Relaxed structures from a DFT study of C substituting for Si at the coincidence interface of Si-terminated CoSi2(111) with Si-terminated 3C-SiC(111)

They can include metastable forms and reference structures, such as a clean host or a free molecule. Learned potentials proposed many of the starting structures, and made any amorphous part.

A periodic cell (1 C, 32 Co and 63 Si atoms), relaxed in r2SCAN:
96
Lattice="10.6311 0 0 0 10.6311 0 0 0 10.6311" pbc="T T T"
Co 7.165 1.922 0.314
C 5.859 0.605 0.95
Si 3.492 0.849 1.196
Si 0.867 0.9 1.245
Si 3.556 3.486 1.244
Si 0.833 3.554 1.239
Si 3.478 6.225 1.237
Si 8.794 6.228 1.239
Si 6.142 6.256 1.246
Si 3.446 8.835 1.214
Si 0.83 8.873 1.237
Si 6.09 8.885 1.194
Si 8.729 8.94 1.241
Si 8.95 0.912 1.257
Si 8.774 3.532 1.264
Si 6.154 3.709 1.259
Si 0.802 6.19 1.256
Co 5.217 1.912 2.258
Co 7.16 10.602 2.264
Co 10.15 2.236 2.584
Co 2.206 4.834 2.558
Co 7.477 4.913 2.584
Co 4.812 7.571 2.57
Co 10.075 7.6 2.56
Co 2.18 10.204 2.571
Si 3.555 0.899 3.833
Si 6.139 8.942 3.832
Si 8.74 8.945 3.847
Si 0.835 0.894 3.902
Si 8.773 0.918 3.877
Si 3.546 3.507 3.852
Si 6.159 3.531 3.877
Si 0.832 3.567 3.914
Si 8.809 3.572 3.918
Si 0.818 6.214 3.865
Si 3.484 6.218 3.893
Si 6.131 6.23 3.901
Si 8.81 6.222 3.914
Si 0.829 8.876 3.893
Si 3.48 8.875 3.922
Si 6.152 0.914 4.054
Co 2.208 2.214 5.18
Co 4.821 4.841 5.186
Co 10.131 4.89 5.236
Co 2.138 7.531 5.218
Co 7.453 7.601 5.18
Co 4.821 10.214 5.244
Co 10.079 10.213 5.186
Co 7.478 2.237 5.256
Si 0.801 0.912 6.536
Si 3.485 6.184 6.529
Si 6.153 6.191 6.537
Si 0.789 8.881 6.529
Si 3.47 8.86 6.542
Si 3.479 0.894 6.569
Si 6.142 0.9 6.601
Si 8.793 0.894 6.575
Si 0.82 3.519 6.56
Si 3.485 3.548 6.564
Si 6.131 3.555 6.573
Si 8.81 3.566 6.568
Si 0.819 6.205 6.553
Si 8.755 6.213 6.557
Si 6.129 8.874 6.568
Si 8.789 8.876 6.563
Co 4.814 2.226 7.917
Co 10.075 2.215 7.945
Co 7.453 4.833 7.944
Co 2.142 4.873 7.878
Co 4.805 7.511 7.856
Co 10.112 7.53 7.875
Co 2.117 10.198 7.855
Co 7.465 10.204 7.916
Si 0.829 0.894 9.218
Si 3.445 0.87 9.179
Si 6.091 0.851 9.23
Si 0.829 3.548 9.22
Si 3.482 3.574 9.221
Si 0.789 6.183 9.224
Si 3.471 6.197 9.206
Si 6.13 6.223 9.216
Si 8.789 6.216 9.219
Si 3.427 8.825 9.166
Si 6.112 8.834 9.179
Si 0.808 8.858 9.203
Si 8.814 8.874 9.218
Si 8.731 0.897 9.288
Si 6.139 3.487 9.289
Si 8.739 3.501 9.29
Co 2.119 7.511 10.542
Co 7.465 7.569 10.547
Co 4.755 10.146 10.489
Co 2.18 2.226 10.551
Co 10.081 4.841 10.557
Co 4.822 4.899 10.56
Co 10.14 10.211 10.558

A periodic cell (32 Co and 64 Si atoms), relaxed in r2SCAN:
96
Lattice="10.6311 0 0 0 10.6311 0 0 0 10.6311" pbc="T T T"
Si 0.815 0.888 1.234
Si 3.473 0.893 1.237
Si 6.131 0.888 1.234
Si 8.788 0.893 1.238
Si 3.474 3.546 1.234
Si 8.789 3.546 1.234
Si 0.814 3.551 1.238
Si 6.13 3.551 1.238
Si 0.815 6.203 1.234
Si 3.472 6.209 1.238
Si 6.131 6.203 1.234
Si 8.788 6.209 1.238
Si 0.814 8.867 1.238
Si 3.473 8.861 1.234
Si 6.13 8.867 1.237
Si 8.789 8.861 1.234
Co 4.802 2.219 2.564
Co 10.117 2.22 2.565
Co 2.144 4.877 2.565
Co 7.46 4.877 2.565
Co 4.802 7.535 2.565
Co 10.117 7.535 2.565
Co 2.144 10.193 2.565
Co 7.459 10.193 2.564
Si 0.814 0.893 3.895
Si 3.474 0.888 3.892
Si 6.13 0.893 3.895
Si 8.789 0.888 3.892
Si 0.816 3.546 3.892
Si 6.131 3.546 3.892
Si 3.472 3.551 3.895
Si 8.788 3.551 3.896
Si 0.814 6.209 3.895
Si 3.473 6.203 3.892
Si 6.13 6.209 3.896
Si 8.789 6.203 3.892
Si 0.816 8.861 3.892
Si 3.472 8.867 3.896
Si 6.131 8.861 3.892
Si 8.788 8.867 3.895
Co 2.144 2.22 5.222
Co 7.46 2.22 5.222
Co 4.801 4.877 5.222
Co 10.117 4.877 5.223
Co 2.144 7.535 5.222
Co 7.459 7.535 5.222
Co 4.801 10.193 5.223
Co 10.117 10.192 5.222
Si 0.815 0.888 6.549
Si 6.131 0.888 6.549
Si 3.473 3.546 6.549
Si 8.789 3.546 6.549
Si 0.816 6.203 6.549
Si 6.131 6.203 6.549
Si 3.473 8.861 6.549
Si 8.789 8.861 6.549
Si 3.472 0.893 6.553
Si 8.788 0.893 6.553
Si 0.814 3.551 6.553
Si 6.13 3.551 6.553
Si 3.472 6.209 6.553
Si 8.788 6.209 6.553
Si 0.814 8.867 6.553
Si 6.13 8.867 6.553
Co 4.802 2.22 7.88
Co 10.117 2.219 7.88
Co 2.144 4.877 7.88
Co 7.459 4.877 7.88
Co 4.802 7.535 7.88
Co 10.117 7.535 7.88
Co 2.143 10.193 7.88
Co 7.46 10.193 7.88
Si 0.814 0.893 9.211
Si 3.473 0.888 9.207
Si 6.13 0.893 9.211
Si 8.789 0.888 9.207
Si 0.816 3.546 9.207
Si 6.131 3.546 9.207
Si 3.472 3.551 9.211
Si 8.788 3.551 9.211
Si 0.814 6.209 9.211
Si 3.473 6.203 9.207
Si 6.13 6.209 9.211
Si 8.789 6.203 9.207
Si 0.816 8.861 9.207
Si 3.472 8.866 9.211
Si 6.131 8.861 9.207
Si 8.788 8.867 9.211
Co 2.144 2.22 10.538
Co 7.459 2.219 10.539
Co 4.801 4.878 10.538
Co 10.117 4.877 10.538
Co 2.144 7.535 10.538
Co 7.46 7.535 10.538
Co 4.801 10.192 10.537
Co 10.118 10.192 10.538

A periodic cell (53 C, 36 Co and 123 Si atoms), relaxed in r2SCAN with the first 53 atoms held:
212
Lattice="11.2757 0 0 -5.6379 9.765 0 0 0 22.6216" pbc="T T T"
Co 0.56 2.131 0.224
Co 3.724 2.077 0.18
Co 7.621 2.184 0.18
Co 5.58 5.506 0.18
Co -4.067 8.218 0.224
Co 3.518 9.182 0.224
Co -1.726 5.23 0.847
Co 1.977 5.653 0.847
Co -0.24 8.648 0.847
Si 2.005 0.775 1.145
Si 9.608 1.346 1.145
Si 5.312 7.645 1.145
Si 5.624 1.184 1.162
Si 0.259 4.25 1.183
Si 3.857 4.306 1.162
Si 7.444 4.276 1.162
Si -2.081 7.419 1.183
Si 1.834 7.861 1.183
Si 0.004 0 19.827
Si 6.062 1.487 19.945
Si 0.769 2.977 19.949
Si 3.901 3.776 19.945
Si 6.963 4.503 19.945
Si -3.438 7.615 19.949
Si 2.681 8.939 19.949
Si 2.999 0.852 20.002
Si 9.044 2.169 20.002
Si -1.332 5.279 19.962
Si 1.738 5.97 19.962
Si 4.882 6.745 20.002
Si -0.395 8.283 19.962
C -0.994 3.494 20.524
C 2.13 4.197 20.493
C -3.062 5.826 20.493
C 3.115 7.154 20.524
C -2.11 8.883 20.524
C 0.944 9.508 20.493
C 9.593 0.386 20.564
C 1.181 1.268 20.564
C 4.352 2.074 20.629
C 7.309 2.729 20.629
C 5.264 4.963 20.629
C 0.004 6.51 20.604
C 6.151 8.112 20.564
Si 5.642 3.255 22.177
Si 0.004 0 22.281
Si 2.08 3.745 22.298
Si -3.429 6.095 22.298
Si 1.361 9.69 22.298
Si -1.45 3.329 22.35
Si 3.486 6.842 22.35
Si -2.024 9.36 22.35
Si 0.004 6.51 22.529
Si 0.13 2.134 2.619
Si 3.716 2.142 2.605
Si 7.51 2.173 2.616
Si 5.586 5.449 2.613
Si -3.897 8.552 2.618
Si 3.675 8.823 2.628
Si 1.803 5.374 2.992
Si -2.007 5.461 2.988
Si -0.023 8.706 3.001
Co 1.899 0.964 3.413
Co 9.435 1.185 3.41
Co -0.104 4.3 3.439
Co 3.72 4.306 3.424
Co 1.869 7.589 3.449
Co 5.474 7.603 3.416
Co 5.619 1.127 3.451
Co 7.399 4.335 3.469
Co -1.958 7.643 3.493
Si 7.533 0.059 4.249
Si 1.848 3.165 4.24
Si 5.564 3.252 4.291
Si 9.29 3.267 4.316
Si -0.066 6.508 4.307
Si 3.714 6.477 4.308
Si 7.376 6.534 4.291
Si 5.597 9.757 4.277
Si 3.738 0.025 4.351
Si 1.82 1.039 5.746
Si 9.344 1.081 5.743
Si -0.063 4.346 5.747
Si 5.553 1.075 5.789
Si 3.686 4.342 5.759
Si 7.439 4.336 5.794
Si -1.962 7.603 5.805
Si 1.808 7.604 5.772
Si 5.544 7.609 5.767
Co 1.807 3.244 6.53
Co 1.806 9.764 6.544
Co 5.539 3.237 6.576
Co 9.366 3.257 6.596
Co -0.074 6.505 6.563
Co 3.665 6.522 6.582
Co 7.45 6.521 6.608
Co 5.565 9.757 6.638
Co -1.973 9.748 6.67
Si -0.042 2.153 7.227
Si 5.542 5.42 7.248
Si 3.674 2.149 7.329
Si 7.44 2.175 7.25
Si 1.803 5.431 7.34
Si -1.936 5.429 7.375
Si -3.847 8.67 7.42
Si -0.076 8.659 7.378
Si 3.657 8.682 7.38
Si 1.816 3.303 8.769
Si 9.312 3.272 8.811
Si -0.075 6.492 8.823
Si 1.712 9.727 8.829
Si 5.512 3.198 8.851
Si 7.45 6.499 8.894
Si 3.612 6.556 8.853
Si 5.53 9.69 8.895
Si -2.018 9.666 8.955
Co 7.488 2.145 9.481
Co 5.536 5.412 9.461
Co 3.456 2.056 9.651
Co 1.752 5.439 9.733
Co -1.753 5.272 9.846
Co -0.186 8.599 9.782
Co 3.559 8.802 9.78
Co -3.909 8.714 9.976
Si 5.595 1.088 10.171
Co 0.774 1.547 10.241
Si 3.686 4.288 10.163
Si 7.408 4.342 10.157
Si 5.391 7.5 10.244
Si 1.749 7.605 10.22
Si 9.559 1.301 10.261
Si 0.075 3.932 10.259
Si -2.014 7.442 10.284
C 2.518 0.676 10.524
Si -1.339 5.275 12.279
Si 1.756 5.966 12.296
Si -0.356 8.294 12.271
Si 2.733 8.959 12.323
Si 0.088 0.083 12.435
Si 3.029 0.759 12.401
Si 6.089 1.484 12.445
Si 0.842 3.01 12.437
Si -3.4 7.597 12.413
Si 9.136 2.193 12.458
Si 3.914 3.776 12.457
Si 6.982 4.503 12.459
Si 4.86 6.782 12.455
C 0.016 6.505 12.93
C 4.343 2.008 13.03
C 7.399 2.73 13.043
C -0.896 3.512 13.037
C 2.17 4.248 13.038
C -3.028 5.8 13.029
C 3.092 7.214 13.004
C -2.088 8.813 13.036
C 0.963 9.499 12.983
C 9.608 0.461 13.071
C 1.349 1.289 13.104
C 5.249 5.013 13.053
C 6.138 8.075 13.059
Si 9.575 0.476 14.95
Si 4.348 2.009 14.937
Si 7.397 2.739 14.943
Si -0.869 3.516 14.923
Si 2.176 4.268 14.935
Si 5.237 5.017 14.948
Si -3.007 5.777 14.924
Si 0.018 6.51 14.853
Si 3.065 7.242 14.902
Si -2.115 8.784 14.917
Si 0.914 9.498 14.897
Si 1.327 1.276 14.975
Si 6.118 8.037 14.952
C 4.811 0.26 15.544
C 7.833 0.983 15.548
C -0.427 1.763 15.544
C 5.66 3.255 15.547
C 0.437 4.769 15.526
C -1.699 7.023 15.523
C 1.325 7.745 15.51
C 4.366 8.489 15.541
C -3.853 9.287 15.548
C 2.621 2.529 15.57
C 8.685 4.009 15.554
C 3.495 5.509 15.555
C 6.542 6.274 15.555
Si 4.779 0.258 17.448
Si 7.815 0.968 17.445
Si -0.444 1.758 17.426
Si 5.653 3.256 17.439
Si 0.431 4.767 17.427
Si 6.552 6.273 17.449
Si -1.705 7.023 17.425
Si 1.318 7.746 17.419
Si 4.363 8.487 17.424
Si -3.867 9.288 17.428
Si 2.598 2.534 17.457
Si 8.688 3.994 17.454
Si 3.496 5.522 17.455
C 0.015 0.001 17.975
C 0.838 3.013 18.048
C -3.427 7.549 18.048
C 2.632 8.973 18.044
C 3.037 0.798 18.082
C 6.073 1.502 18.058
C 9.091 2.217 18.08
C 3.925 3.775 18.062
C 6.961 4.497 18.058
C -1.295 5.269 18.061
C 1.742 6.002 18.059
C 4.831 6.755 18.084
C -0.407 8.265 18.058

A periodic cell (53 C, 36 Co and 123 Si atoms), relaxed in r2SCAN with the first 53 atoms held:
212
Lattice="11.2757 0 0 -5.6379 9.765 0 0 0 22.6216" pbc="T T T"
Co 0.56 2.131 0.224
Co 3.724 2.077 0.18
Co 7.621 2.184 0.18
Co 5.58 5.506 0.18
Co -4.067 8.218 0.224
Co 3.518 9.182 0.224
Co -1.726 5.23 0.847
Co 1.977 5.653 0.847
Co -0.24 8.648 0.847
Si 2.005 0.775 1.145
Si 9.608 1.346 1.145
Si 5.312 7.645 1.145
Si 5.624 1.184 1.162
Si 0.259 4.25 1.183
Si 3.857 4.306 1.162
Si 7.444 4.276 1.162
Si -2.081 7.419 1.183
Si 1.834 7.861 1.183
Si 0.004 0 19.827
Si 6.062 1.487 19.945
Si 0.769 2.977 19.949
Si 3.901 3.776 19.945
Si 6.963 4.503 19.945
Si -3.438 7.615 19.949
Si 2.681 8.939 19.949
Si 2.999 0.852 20.002
Si 9.044 2.169 20.002
Si -1.332 5.279 19.962
Si 1.738 5.97 19.962
Si 4.882 6.745 20.002
Si -0.395 8.283 19.962
C -0.994 3.494 20.524
C 2.13 4.197 20.493
C -3.062 5.826 20.493
C 3.115 7.154 20.524
C -2.11 8.883 20.524
C 0.944 9.508 20.493
C 9.593 0.386 20.564
C 1.181 1.268 20.564
C 4.352 2.074 20.629
C 7.309 2.729 20.629
C 5.264 4.963 20.629
C 0.004 6.51 20.604
C 6.151 8.112 20.564
Si 5.642 3.255 22.177
Si 0.004 0 22.281
Si 2.08 3.745 22.298
Si -3.429 6.095 22.298
Si 1.361 9.69 22.298
Si -1.45 3.329 22.35
Si 3.486 6.842 22.35
Si -2.024 9.36 22.35
Si 0.004 6.51 22.529
Si 0.183 2.135 2.623
Si 3.766 2.13 2.608
Si 7.574 2.168 2.611
Si 5.646 5.449 2.609
Si -3.836 8.56 2.626
Si 3.73 8.828 2.624
Si 1.91 5.348 2.988
Si -1.884 5.454 2.995
Si 0.085 8.688 2.99
Co 1.955 0.963 3.431
Co 5.694 1.113 3.426
Co 9.506 1.185 3.417
Co 3.82 4.273 3.425
Co 7.501 4.341 3.43
Co 1.963 7.565 3.444
Co 5.544 7.614 3.414
Co 0 4.291 3.464
Co -1.864 7.642 3.451
Si 7.619 0.054 4.235
Si 5.678 3.237 4.246
Si 7.468 6.533 4.246
Si 0.035 0 4.298
Si 3.823 0.021 4.32
Si 1.935 3.159 4.263
Si -1.883 3.263 4.316
Si 3.806 6.448 4.279
Si 0.035 6.501 4.306
Si 3.815 4.32 5.738
Si 1.926 1.055 5.799
Si 5.679 1.055 5.756
Si 9.481 1.105 5.769
Si 0.064 4.322 5.781
Si 7.576 4.322 5.762
Si -1.845 7.588 5.78
Si 1.923 7.587 5.755
Si 5.674 7.606 5.757
Co 5.692 3.218 6.522
Co -3.705 6.497 6.536
Co 3.786 6.494 6.532
Co 1.932 9.747 6.508
Co 0.058 0 6.636
Co -1.793 3.271 6.594
Co 1.944 3.281 6.553
Co 0.047 6.501 6.561
Co -1.823 9.72 6.595
Si 7.592 2.164 7.24
Si 5.677 5.405 7.173
Si 3.819 8.671 7.236
Si 3.811 2.139 7.255
Si 0.097 2.157 7.409
Si -1.814 5.427 7.366
Si 1.933 5.464 7.368
Si -3.739 8.656 7.403
Si 0.074 8.667 7.355
Si 5.723 3.138 8.797
Si 1.985 3.38 8.821
Si -3.671 6.415 8.827
Si 0.055 6.517 8.805
Si 3.829 6.593 8.787
Si 2.014 9.761 8.772
Si -1.678 3.288 8.856
Si -1.863 9.663 8.855
Co 5.668 5.3 9.362
Co 3.774 2.106 9.487
Co 7.686 2.131 9.473
Co 4.32 8.907 9.466
Co 0.075 8.611 9.724
Co 0.297 2.268 9.847
Co -1.727 5.396 9.792
Co 1.967 5.736 9.843
Co -3.867 8.484 9.835
Si 7.54 4.31 10.15
Si 5.761 1.099 10.158
Si 9.6 1.278 10.193
Si 3.809 4.309 10.15
Si -1.856 7.567 10.22
Si 2.036 0.903 10.277
Si 0.218 4.425 10.259
Si 5.597 7.258 10.299
Si 2.293 7.962 10.304
C 0.074 0.275 10.561
Si -1.367 5.293 12.266
Si 1.741 5.953 12.272
Si -0.425 8.286 12.319
Si 9.061 2.181 12.43
Si 0.778 3.003 12.391
Si 6.946 4.506 12.441
Si -3.489 7.622 12.359
Si -0.011 0.042 12.454
Si 2.97 0.81 12.475
Si 6.032 1.481 12.467
Si 3.881 3.789 12.46
Si 4.817 6.784 12.498
Si 2.581 8.924 12.476
C -0.008 6.509 12.936
C 7.347 2.73 13.046
C -0.956 3.511 12.998
C 2.125 4.233 13.028
C -3.069 5.824 12.992
C -2.163 8.82 13.025
C 9.513 0.442 13.066
C 1.239 1.293 13.112
C 4.305 2.03 13.06
C 5.218 5.015 13.065
C 3.049 7.19 13.066
C 6.082 8.079 13.088
C 0.858 9.5 13.062
Si 7.359 2.742 14.947
Si -0.912 3.516 14.9
Si 2.14 4.258 14.925
Si -3.042 5.788 14.904
Si -0.009 6.51 14.855
Si 3.031 7.228 14.942
Si -2.168 8.785 14.919
Si 0.848 9.499 14.948
Si 9.517 0.475 14.954
Si 1.269 1.283 14.973
Si 4.312 2.017 14.959
Si 5.209 5.014 14.958
Si 6.082 8.037 14.963
C -0.482 1.765 15.543
C 8.65 4.017 15.541
C 0.403 4.763 15.517
C -1.731 7.025 15.517
C 1.29 7.742 15.534
C 4.755 0.261 15.566
C 7.786 0.985 15.564
C 2.579 2.524 15.574
C 5.63 3.256 15.56
C 3.465 5.495 15.568
C 6.513 6.275 15.557
C 4.33 8.49 15.552
C -3.894 9.294 15.553
Si -0.473 1.761 17.426
Si 5.635 3.256 17.447
Si 8.668 3.998 17.447
Si 0.409 4.764 17.422
Si 6.535 6.272 17.45
Si -1.726 7.023 17.422
Si 1.297 7.743 17.432
Si 4.342 8.489 17.431
Si -3.89 9.291 17.431
Si 4.748 0.259 17.462
Si 7.79 0.97 17.454
Si 2.574 2.533 17.459
Si 3.477 5.514 17.461
C 11.27 0.004 17.977
C 0.816 3.013 18.047
C -3.445 7.55 18.047
C 2.614 8.973 18.05
C 3.013 0.8 18.089
C 6.052 1.501 18.063
C 9.07 2.221 18.082
C 3.908 3.771 18.066
C 6.945 4.498 18.06
C -1.312 5.27 18.058
C 1.724 5.997 18.062
C 4.816 6.754 18.084
C -0.427 8.264 18.062

A periodic cell (52 C, 36 Co and 124 Si atoms), relaxed in r2SCAN with the first 53 atoms held:
212
Lattice="11.2757 0 0 -5.6379 9.765 0 0 0 22.6216" pbc="T T T"
Co 0.56 2.131 0.224
Co 3.724 2.077 0.18
Co 7.621 2.184 0.18
Co 5.58 5.506 0.18
Co -4.067 8.218 0.224
Co 3.518 9.182 0.224
Co -1.726 5.23 0.847
Co 1.977 5.653 0.847
Co -0.24 8.648 0.847
Si 2.005 0.775 1.145
Si 9.608 1.346 1.145
Si 5.312 7.645 1.145
Si 5.624 1.184 1.162
Si 0.259 4.25 1.183
Si 3.857 4.306 1.162
Si 7.444 4.276 1.162
Si -2.081 7.419 1.183
Si 1.834 7.861 1.183
Si 0.004 0 19.827
Si 6.062 1.487 19.945
Si 0.769 2.977 19.949
Si 3.901 3.776 19.945
Si 6.963 4.503 19.945
Si -3.438 7.615 19.949
Si 2.681 8.939 19.949
Si 2.999 0.852 20.002
Si 9.044 2.169 20.002
Si -1.332 5.279 19.962
Si 1.738 5.97 19.962
Si 4.882 6.745 20.002
Si -0.395 8.283 19.962
C -0.994 3.494 20.524
C 2.13 4.197 20.493
C -3.062 5.826 20.493
C 3.115 7.154 20.524
C -2.11 8.883 20.524
C 0.944 9.508 20.493
C 9.593 0.386 20.564
C 1.181 1.268 20.564
C 4.352 2.074 20.629
C 7.309 2.729 20.629
C 5.264 4.963 20.629
C 0.004 6.51 20.604
C 6.151 8.112 20.564
Si 5.642 3.255 22.177
Si 0.004 0 22.281
Si 2.08 3.745 22.298
Si -3.429 6.095 22.298
Si 1.361 9.69 22.298
Si -1.45 3.329 22.35
Si 3.486 6.842 22.35
Si -2.024 9.36 22.35
Si 0.004 6.51 22.529
Si 0.157 2.141 2.626
Si 3.743 2.139 2.607
Si 7.559 2.17 2.608
Si 5.624 5.458 2.608
Si -3.857 8.562 2.626
Si 3.71 8.827 2.627
Si 1.865 5.372 2.991
Si -1.915 5.467 2.991
Si 0.058 8.694 2.99
Co 1.925 0.967 3.425
Co 5.671 1.123 3.412
Co 9.483 1.181 3.426
Co 3.779 4.297 3.412
Co 7.474 4.347 3.412
Co 5.519 7.619 3.425
Co -0.036 4.301 3.455
Co -1.89 7.649 3.454
Co 1.934 7.581 3.455
Si 7.586 0.059 4.243
Si 1.9 3.169 4.242
Si 5.641 3.256 4.207
Si 7.437 6.539 4.242
Si 0.003 0 4.3
Si 3.795 0.03 4.298
Si 9.358 3.269 4.298
Si 0.003 6.51 4.318
Si 3.77 6.469 4.297
Si 5.635 1.08 5.73
Si 7.532 4.339 5.731
Si 3.76 4.353 5.731
Si 1.882 1.061 5.786
Si 9.424 1.098 5.787
Si 0.012 4.336 5.775
Si -1.884 7.593 5.774
Si 1.884 7.606 5.775
Si 5.62 7.611 5.787
Co 1.895 3.281 6.519
Co 5.643 3.257 6.467
Co -3.737 6.491 6.519
Co 1.857 9.763 6.519
Co 0.005 0.001 6.629
Co -1.859 3.284 6.559
Co 0.005 6.511 6.58
Co 3.731 6.512 6.56
Co -1.858 9.739 6.56
Si 3.776 2.165 7.187
Si 7.524 2.183 7.188
Si 5.633 5.421 7.188
Si 0.031 2.184 7.354
Si -1.858 5.427 7.366
Si 1.877 5.44 7.366
Si -3.753 8.653 7.353
Si -0.001 8.667 7.368
Si 3.74 8.698 7.354
Si 5.643 3.259 8.738
Si 7.437 0.008 8.804
Si -1.783 3.272 8.816
Si 1.93 3.328 8.804
Si -3.716 6.437 8.804
Si 0.004 6.513 8.846
Si 3.704 6.586 8.817
Si -1.908 9.682 8.817
Co 3.791 2.159 9.393
Co 7.52 2.204 9.394
Co 5.616 5.412 9.394
Co 0.158 2.208 9.696
Co -3.8 8.532 9.695
Co 3.654 8.799 9.698
Co -1.776 5.362 9.803
Co 1.891 5.546 9.803
Co -0.102 8.63 9.804
Si 5.672 1.131 10.141
Si 3.786 4.295 10.141
Si 7.469 4.347 10.141
Si 2.119 1.026 10.21
Si 9.336 1.324 10.213
Si 0.12 4.322 10.242
Si 5.47 7.426 10.21
Si -1.951 7.508 10.242
Si 1.842 7.708 10.242
Si 0.004 0.003 10.283
Si -1.355 5.281 12.276
Si 1.75 5.948 12.275
Si -0.381 8.304 12.276
Si 0.785 2.993 12.408
Si -3.432 7.593 12.409
Si 2.66 8.946 12.409
Si 2.983 0.809 12.464
Si 6.057 1.49 12.453
Si 9.09 2.175 12.464
Si 3.905 3.779 12.452
Si 6.964 4.498 12.453
Si 4.854 6.782 12.463
Si 0.005 0 12.579
C 0.005 6.511 12.926
C -0.934 3.507 13.021
C 2.144 4.226 13.02
C -3.044 5.8 13.021
C 3.075 7.199 13.02
C -2.127 8.825 13.021
C 0.914 9.507 13.02
C 9.533 0.447 13.127
C 1.265 1.291 13.127
C 4.323 2.024 13.056
C 7.368 2.73 13.056
C 5.235 5.013 13.056
C 6.13 8.028 13.127
Si 0.004 6.51 14.847
Si -0.892 3.513 14.916
Si 2.156 4.256 14.924
Si -3.024 5.774 14.924
Si 3.049 7.233 14.916
Si -2.144 8.786 14.916
Si 0.881 9.501 14.924
Si 9.528 0.473 14.987
Si 1.29 1.281 14.987
Si 4.329 2.014 14.954
Si 7.374 2.74 14.954
Si 5.223 5.013 14.954
Si 6.109 8.011 14.987
C 0.42 4.765 15.518
C -1.715 7.023 15.518
C 1.308 7.743 15.518
C 4.782 0.259 15.555
C 7.797 0.985 15.577
C -0.462 1.763 15.557
C 2.598 2.524 15.577
C 5.642 3.255 15.56
C 8.667 4.008 15.555
C 3.478 5.499 15.555
C 6.531 6.257 15.577
C 4.349 8.48 15.557
C -3.874 9.288 15.557
Si -0.461 1.76 17.434
Si 5.642 3.255 17.447
Si 0.42 4.765 17.423
Si -1.715 7.022 17.423
Si 1.307 7.743 17.423
Si 4.351 8.483 17.434
Si -3.877 9.289 17.434
Si 4.762 0.257 17.456
Si 7.796 0.969 17.46
Si 2.585 2.533 17.46
Si 8.679 3.993 17.456
Si 3.485 5.516 17.456
Si 6.545 6.263 17.461
C 0.004 0 17.979
C 0.826 3.013 18.05
C -3.436 7.547 18.05
C 2.622 8.971 18.05
C 3.024 0.799 18.087
C 6.057 1.501 18.065
C 9.078 2.217 18.087
C 3.915 3.773 18.066
C 6.954 4.492 18.066
C -1.303 5.269 18.059
C 1.733 5.999 18.059
C 4.823 6.75 18.087
C -0.417 8.263 18.059
